Relaxed structures: amorphous B45C38H17 at 2.522 g/cm³

A learned potential made each cell by melting and quenching, and DFT then relaxed it at 0 K.

A cell of the glass, at a fixed density (B51C43H19), relaxed in r2SCAN+rVV10:
113
Lattice="8.9448 0 0 0 8.9448 0 0 0 8.9448" pbc="T T T"
C 7.737 8.343 0.03
H 8.316 4.258 0.058
C 0.199 0.029 0.249
H 8.44 6.321 0.326
H 6.709 6.44 0.258
C 2.192 6.72 0.394
C 7.335 2.027 0.746
C 2.439 4.174 0.706
H 4.858 3.289 0.757
B 3.631 7.393 0.824
C 2.917 1.425 0.929
B 1.163 7.868 0.981
H 7.016 4.288 1.062
C 5.539 0.025 1.2
B 8.795 1.353 1.198
B 5.97 1.472 1.24
C 1.964 5.413 1.198
H 3.933 1.614 1.252
B 2.201 2.756 1.343
C 0.64 2.765 1.437
B 6.962 8.35 1.374
C 6.888 3.281 1.47
B 2.723 8.922 1.484
C 5.406 2.867 1.597
B 4.344 8.417 2.037
B 0.668 5.291 2.123
C 4.478 6.823 2.1
C 0.051 3.791 2.265
B 0.215 7.078 2.282
H 3.6 6.301 2.496
C 7.582 7.584 2.532
C 5.558 6.088 2.628
B 1.343 8.449 2.649
C 0.111 0.729 2.747
C 7.641 3.249 2.79
H 6.081 0.541 2.947
B 1.362 2.809 2.934
B 2.219 5.451 2.935
B 4.797 3.143 2.987
C 6.854 6.511 3.048
B 7.87 1.718 3.246
B 3.012 2.961 3.239
B 3.571 0.33 3.307
B 5.24 4.813 3.469
B 8.635 8.336 3.496
B 3.523 4.528 3.644
B 0.836 6.204 3.585
H 2.175 6.545 3.589
C 6.554 1.036 3.783
C 0.669 1.706 3.773
C 3.949 1.805 3.786
B 6.461 3.647 3.803
B 1.981 4.082 4.007
C 2.315 8.606 3.956
H 4.734 7.406 4.181
B 5.557 2.111 4.28
B 7.377 5.798 4.32
H 6.606 0.144 4.412
B 4.474 5.465 4.748
B 1.313 0.584 4.754
C 8.854 5.982 4.766
B 0.149 2.587 4.954
B 6.163 4.831 4.979
C 4.211 6.954 5.024
B 2.826 7.617 5.147
C 8.783 8.65 5.104
B 3.436 1.956 5.238
C 1.167 3.782 5.322
H 4.781 0.028 5.434
B 6.496 3.032 5.523
B 8.142 7.212 5.473
B 0.169 4.876 5.747
B 7.724 0.673 5.758
C 2.227 1.217 5.834
C 7.926 2.229 5.837
B 5.183 2.068 6.142
B 2.131 2.856 6.105
H 4.067 4.031 6.084
B 5.162 6.796 6.234
C 6.701 7.297 6.223
C 5.2 0.493 6.317
C 3.779 3.005 6.322
B 0.576 8.163 6.512
C 2.084 7.647 6.556
C 6.616 8.832 6.56
B 6.571 4.535 6.655
C 8.144 4.925 6.936
H 8.893 7.15 7.02
B 2.64 0.194 7.059
B 7.778 3.027 7.165
B 1.75 1.656 7.288
B 7.629 6.429 7.261
B 6.044 2.955 7.384
B 4.31 0.325 7.614
H 0.539 1.726 7.555
C 2.956 2.865 7.584
C 4.28 6.54 7.553
H 2.178 4.837 7.704
B 2.666 6.841 7.746
B 0.693 0.325 7.796
C 5.626 4.369 7.894
C 6.775 0.146 8.029
H 0.761 3.863 8.016
C 8.643 3.995 8.016
B 4.284 5.037 8.002
H 4.51 1.42 8.222
B 6.88 1.728 8.287
C 2.904 4.206 8.266
B 3.186 1.44 8.353
C 4.586 7.543 8.54
H 6.204 4.712 8.746
C 7.635 6.834 8.749
C 5.462 8.625 8.687

A cell of the glass, at a fixed density (B52C44H20), relaxed in r2SCAN+rVV10:
116
Lattice="9.0097 0 0 0 9.0097 0 0 0 9.0097" pbc="T T T"
H 6.158 1.479 0.146
B 3.238 2.142 0.071
C 7.806 5.776 0.134
C 5.675 4.006 0.219
B 0.447 0.982 0.26
C 4.884 7.997 0.39
C 2.861 0.447 0.523
B 2.897 5.389 0.518
B 6.405 8.477 0.538
H 0.095 3.752 0.691
B 4.694 2.898 0.843
B 6.628 5.067 0.817
B 0.181 5.641 0.841
B 4.111 6.669 0.894
C 2.402 6.906 0.877
B 8.121 1.795 0.967
C 4.108 0.054 1.059
C 2.599 2.962 1.26
C 8.483 3.21 1.414
B 0.015 8.709 1.467
B 1.681 0.813 1.592
C 3.031 4.316 1.594
H 7.634 3.79 1.776
C 7.387 8.428 1.762
H 6.314 1.952 1.91
C 7.814 0.797 2.059
C 5.236 2.021 2.068
C 1.861 2.237 2.181
C 6.409 5.859 2.197
C 4.677 0.611 2.272
B 1.644 6.966 2.3
C 0.456 5.804 2.365
C 4.923 5.977 2.361
B 4.216 4.574 2.641
C 1.139 8.532 2.558
B 0.304 2.77 2.686
B 7.186 7.16 2.696
H 6.734 5.111 2.945
H 8.611 6.228 2.931
H 2.884 0.215 2.969
B 2.558 4.788 3.03
B 4.254 7.163 3.055
C 8.494 1.439 3.248
H 5.21 4.023 3.164
B 0.828 4.542 3.317
C 4.975 8.548 3.326
B 5.071 2.778 3.446
B 1.753 3.138 3.54
C 2.791 6.71 3.488
B 3.825 0.604 3.647
B 0.434 0.324 3.811
H 7.951 4.239 3.838
H 6.679 0.527 3.935
B 2.103 8.857 3.862
B 3.697 5.533 4.011
C 7.2 7.466 4.255
C 6.192 8.634 4.269
B 7.532 1.865 4.383
B 3.768 2.065 4.483
C 6.298 2.681 4.465
B 6.977 4.022 4.472
H 0.608 4.785 4.487
C 2.217 7.495 4.634
B 8.685 7.846 4.717
C 2.25 2.511 4.879
B 1.713 1.026 5.064
C 0.872 6.982 5.11
H 8.915 2.433 5.31
B 6.546 6.501 5.258
B 5.12 2.481 5.406
B 0.114 0.373 5.485
B 4.438 0.731 5.472
C 6.474 5.013 5.519
C 3.888 5.444 5.612
B 1.102 5.547 5.602
C 8.247 1.606 5.717
C 5.716 8.804 5.699
C 3.121 7.704 5.818
C 4.216 6.849 5.935
B 5.085 4.567 6.049
B 2.434 3.392 6.125
C 2.508 4.968 6.149
B 2.966 0.238 6.219
H 6.554 0.245 6.214
C 5.532 7.337 6.215
H 0.475 3.748 6.377
B 7.621 4.501 6.438
C 0.081 4.775 6.445
B 0.464 7.93 6.42
B 1.358 0.479 6.628
C 4.883 3.194 6.799
H 3.796 0.919 6.871
C 8.178 2.051 7.063
B 2.209 8.025 7.082
B 3.574 2.844 7.532
C 7.519 3.28 7.478
H 0.298 4.952 7.491
B 6.209 6.48 7.453
H 6.042 0.666 7.679
B 0.839 1.657 7.736
C 8.69 7.504 7.701
B 6.026 3.38 7.834
B 2.451 4.826 7.831
H 3.636 6.527 7.785
B 2.036 2.936 7.959
C 7.596 6.639 8.068
B 1.135 7.099 8.108
B 8.159 1.06 8.319
B 5.297 5.249 8.259
C 3.873 5.616 8.329
H 4.615 8.081 8.343
H 8.038 3.637 8.355
C 6.634 0.664 8.585
C 1.463 5.789 8.93
B 2.228 8.177 8.85
B 0.257 8.375 8.859

A cell of the glass, at a fixed density (B51C43H19), relaxed in r2SCAN+rVV10:
113
Lattice="8.9448 0 0 0 8.9448 0 0 0 8.9448" pbc="T T T"
C 2.456 5.15 0.003
B 0.36 2.32 0.15
B 8.351 5.202 0.139
B 1.653 7.51 0.147
C 4.993 8.385 0.224
B 7.837 1.463 0.28
B 1.093 4.055 0.304
C 3.834 4.529 0.297
H 6.035 8.807 0.294
B 2.586 1.003 0.527
B 5.115 5.661 0.676
C 6.603 4.902 0.766
C 1.473 8.859 0.899
C 2.119 6.302 0.991
B 4.346 3.181 1.174
H 3.099 6.782 1.205
H 7.245 7.418 1.344
C 3.182 2.004 1.534
H 6.04 1.564 1.632
C 4.651 8.641 1.592
C 7.09 1.306 1.653
B 0.652 3.058 1.694
B 0.378 4.77 1.662
B 7.676 5.319 1.821
H 7.156 0.26 1.949
B 5.857 4.923 2.138
C 7.69 6.933 2.207
C 0.867 8.699 2.219
B 4.037 0.993 2.294
C 1.563 5.692 2.265
B 2.158 2.768 2.38
B 8.014 2.185 2.52
C 5.178 3.575 2.6
B 4.926 6.237 2.634
B 0.111 7.401 2.626
C 4.9 7.749 2.594
B 8.345 3.826 2.708
B 2.652 4.983 3.127
B 6.676 6.205 3.087
B 6.45 3.084 3.269
C 1.056 0.595 3.381
H 2.008 1.144 3.371
C 1.027 6.509 3.54
H 2.699 7.762 3.488
C 8.92 1.549 3.646
C 2.589 3.541 3.641
H 6.504 0.1 3.808
C 4.203 0.73 3.82
B 4.139 3.92 3.808
C 4.01 5.653 3.793
H 8.035 0.603 3.93
C 4.725 8.405 3.872
C 8.853 4.031 4.15
H 6.876 5.845 4.195
C 2.071 7.353 4.289
B 0.357 5.503 4.536
H 7.897 7.28 4.465
C 7.188 0.292 4.625
B 1.446 3.723 4.703
C 6.513 2.982 4.826
B 0.153 2.529 4.853
B 3.256 6.481 5.011
B 1.365 8.653 4.967
B 5.025 7.558 5.119
B 3.708 1.233 5.179
H 1.352 2.476 5.193
B 7.751 3.806 5.279
B 4.308 4.925 5.261
C 7.703 7.986 5.259
B 5.11 3.343 5.399
B 6.778 1.526 5.496
C 2.407 0.655 5.802
C 6.468 7.348 5.941
C 0.102 8.225 5.945
C 4.567 2.137 6.145
C 1.457 4.538 6.057
C 0.261 5.645 6.062
B 2.639 5.401 6.286
C 4.01 7.503 6.256
B 8.505 1.989 6.406
C 7.9 4.878 6.422
B 6.579 5.762 6.444
B 5.332 8.306 6.577
H 2.515 2.642 6.716
C 5.122 5.094 6.66
B 2.773 8.326 6.713
B 5.614 0.998 6.789
C 0.487 6.988 6.77
H 1.21 3.928 6.922
B 8.782 0.368 7.006
C 2.203 1.637 6.976
B 7.252 1.274 7.236
B 4.25 6.41 7.467
H 8.678 6.978 7.536
C 1.845 7.279 7.546
B 0.806 1.689 7.553
B 4.541 2.005 7.675
C 2.731 5.992 7.672
H 7.052 6.096 7.745
B 6.36 7.082 7.65
C 7.859 4.231 7.811
B 8.305 2.777 7.871
B 4.482 0.311 7.994
C 3.162 1.052 8.026
B 4.774 4.239 8.007
B 7.764 0.065 8.265
H 7.308 7.872 8.441
B 6.5 3.951 8.595
C 5.197 6.967 8.687
B 0.353 0.583 8.842
C 5.261 2.879 8.782
H 6.275 2.417 8.9
H 8.629 6.33 8.897

A cell of the glass, at a fixed density (B51C43H19), relaxed in r2SCAN+rVV10:
113
Lattice="8.9448 0 0 0 8.9448 0 0 0 8.9448" pbc="T T T"
H 2.732 4.298 0.085
B 5.03 2.658 0.153
B 7.821 4.654 0.173
B 0.038 6.97 0.238
B 7.477 8.45 0.303
C 8.467 0.609 0.508
C 2.731 1.441 0.563
B 0.757 3.143 0.588
H 6.479 4.594 0.551
B 4.564 5.994 0.678
H 7.748 1.405 0.797
C 5.011 0.273 1.075
C 2.846 3.944 1.099
H 6.982 7.834 1.246
B 3.406 0.198 1.344
C 5.224 1.724 1.319
C 2.093 2.653 1.263
B 4.382 4.056 1.299
H 5.703 6.196 1.331
C 2.644 7.69 1.348
C 8.831 4.24 1.368
C 0.428 0.293 1.649
H 1.143 1.076 1.703
C 3.399 6.403 1.726
B 1.142 7.861 1.739
H 7.383 2.714 1.763
B 2.34 5.137 1.92
C 0.169 6.716 1.895
C 0.75 5.335 2.03
B 5.721 8.312 2.073
H 1.927 2.524 2.335
C 7.794 3.555 2.324
B 5.567 6.679 2.504
B 6.616 4.462 2.637
C 5.233 2.259 2.676
C 5.163 3.801 2.712
H 3.462 0.581 2.821
H 8.112 1.351 2.774
C 8.685 0.437 2.944
C 4.1 6.622 3.005
H 2.597 4.547 3.124
B 7.998 6.966 3.065
C 6.728 5.903 3.324
C 6.301 8.942 3.307
H 1.758 1.059 3.361
B 6.34 1.517 3.447
B 4.268 1.276 3.548
B 1.452 4.946 3.484
H 3.101 2.156 3.63
C 7.695 8.446 3.637
B 8.098 3.134 3.837
H 8.926 6.364 3.811
C 0.874 0.712 3.869
C 4.848 4.374 4.093
B 5.304 5.882 4.185
B 3.239 6.908 4.225
C 5.117 0.23 4.447
B 0.676 3.755 4.402
B 7.971 5.92 4.542
B 0.206 1.927 4.646
H 3.186 8.096 4.56
B 2.877 2.642 4.737
H 5.778 3.997 4.719
C 2.017 6.1 4.711
B 7.298 1.889 4.838
C 8.239 4.416 4.933
C 3.753 3.964 5.015
B 7.831 0.214 5.101
B 1.174 8.769 5.067
B 0.836 6.982 5.259
B 4.297 8.131 5.341
C 1.296 2.726 5.399
B 7.018 3.483 5.388
H 6.141 7.302 5.366
B 6.156 0.726 5.54
B 2.614 4.941 5.593
C 5.183 6.777 5.561
B 4.071 2.637 5.944
C 8.433 6.698 5.973
B 2.362 1.847 6.155
B 5.751 2.27 6.239
B 8.789 8.252 6.19
C 2.056 0.292 6.294
B 7.91 4.382 6.532
B 7.081 8.591 6.483
C 3.436 8.682 6.597
B 3.964 4.188 6.695
B 1.41 3.12 6.951
B 6.399 3.696 6.951
C 8.104 5.831 7.004
C 5.414 6.199 6.983
C 2.369 4.463 7.05
C 5.262 4.739 7.347
C 0.853 8.808 7.285
B 6.014 0.815 7.366
B 3.078 2.874 7.364
B 4.176 0.719 7.55
H 2.089 5.187 7.809
B 6.533 6.796 7.828
B 3.573 7.766 7.843
C 6.727 8.398 7.945
B 6.351 2.35 7.984
C 0.374 2.656 8.046
B 7.802 3.332 8
B 0.257 1.095 8.162
C 4.783 6.894 8.278
C 3.696 1.952 8.436
C 7.907 6.102 8.426
C 1.136 7.785 8.36
B 5.221 8.645 8.537
C 2.417 7.697 8.825
H 1.913 0.98 8.936
B 5.31 4.454 8.921

A cell of the glass, at a fixed density (B51C43H19), relaxed in r2SCAN+rVV10:
113
Lattice="8.9448 0 0 0 8.9448 0 0 0 8.9448" pbc="T T T"
C 8.899 0.287 0.044
C 2.497 1.744 0.04
C 6.965 4.3 0.07
B 8.108 1.632 0.156
C 1.518 5.798 0.154
B 5.166 1.586 0.345
C 3.492 4.163 0.343
B 3.879 2.688 0.419
H 3.86 8.472 0.398
C 0.114 2.793 0.548
B 8.417 4.171 0.459
C 0.262 5.453 0.958
C 8.512 6.885 1.021
C 4.166 5.094 1.146
B 2.326 6.87 1.052
C 3.727 6.493 1.226
C 6.804 7.021 1.198
C 6.673 8.454 1.392
B 0.699 0.3 1.451
B 2.226 1.089 1.461
H 5.008 0.955 1.584
B 6.764 4.198 1.667
B 0.482 1.984 1.846
H 4.391 7.095 1.807
B 4.555 2.082 1.923
C 1.873 8.127 1.92
H 2.856 3.809 2.248
B 5.245 4.787 2.17
B 6.642 5.848 2.235
B 0.299 7.7 2.239
C 0.509 4.872 2.429
C 6.852 0.164 2.638
H 6.401 1.151 2.625
C 3.141 1.659 2.599
B 5.636 3.162 2.644
B 8.433 0.474 2.8
B 7.965 4.856 2.795
C 2.521 3.017 2.905
B 0.96 3.367 2.928
B 7.38 3.203 3.046
H 1.056 5.629 2.999
H 4.089 7.71 3.188
C 8.653 2.31 3.274
B 2.671 8.247 3.345
H 2.819 5.415 3.522
C 5.571 5.822 3.482
C 3.101 0.762 3.8
B 4.88 4.309 3.809
C 8.908 7.721 3.754
B 6.406 8.215 3.836
B 7.163 5.935 3.853
B 4.934 7.193 3.895
C 8.821 1.151 4.196
B 6.219 3.287 4.29
B 3.325 4.426 4.31
C 7.525 4.351 4.256
B 2.224 3.133 4.425
C 7.688 7.264 4.412
C 2.208 7.369 4.567
B 1.31 0.684 4.669
B 2.37 5.781 4.677
C 0.967 8.087 4.733
B 6.12 4.921 4.783
H 8.322 4.154 4.959
B 4.241 0.87 5.08
B 2.639 1.664 5.059
H 5.124 1.829 5.1
H 1.254 5.269 5.055
B 5.264 8.469 5.086
C 4.461 7.028 5.371
B 7.007 8.391 5.429
C 8.07 0.615 5.512
B 2.124 4.314 5.539
C 3.053 7.113 5.669
B 6.177 2.513 5.772
C 7.551 1.835 6.093
B 0.453 8.719 6.096
C 5.996 5.074 6.302
B 7.662 7.024 6.267
B 1.63 1.187 6.417
B 3.388 1.118 6.535
C 5.05 6.254 6.458
H 8.164 4.955 6.62
B 5.891 7.691 6.59
C 8.484 2.662 6.717
H 0.426 6.482 6.71
C 5.64 3.608 6.832
C 7.33 5.616 6.792
C 0.909 2.508 6.907
H 4.548 3.645 6.859
H 3.856 2.231 7.042
C 2.806 6.693 7.012
C 0.132 7.507 7.13
H 8.068 3.538 7.171
B 1.636 4.02 7.162
H 0.67 4.738 7.216
C 4.019 6.234 7.492
B 1.479 6.656 7.776
B 2.447 0.563 7.881
B 3.874 1.54 8.146
C 5.839 8.095 8.062
H 0.584 0.645 8.171
B 6.314 3.18 8.213
B 6.843 5.614 8.254
H 2.228 8.409 8.256
B 4.565 8.929 8.534
B 1.471 2.945 8.677
C 2.217 4.432 8.703
B 8.705 7.769 8.658
C 6.64 1.772 8.809
C 6.053 6.762 8.843
B 6.436 0.24 8.921
B 4.594 6.148 8.895
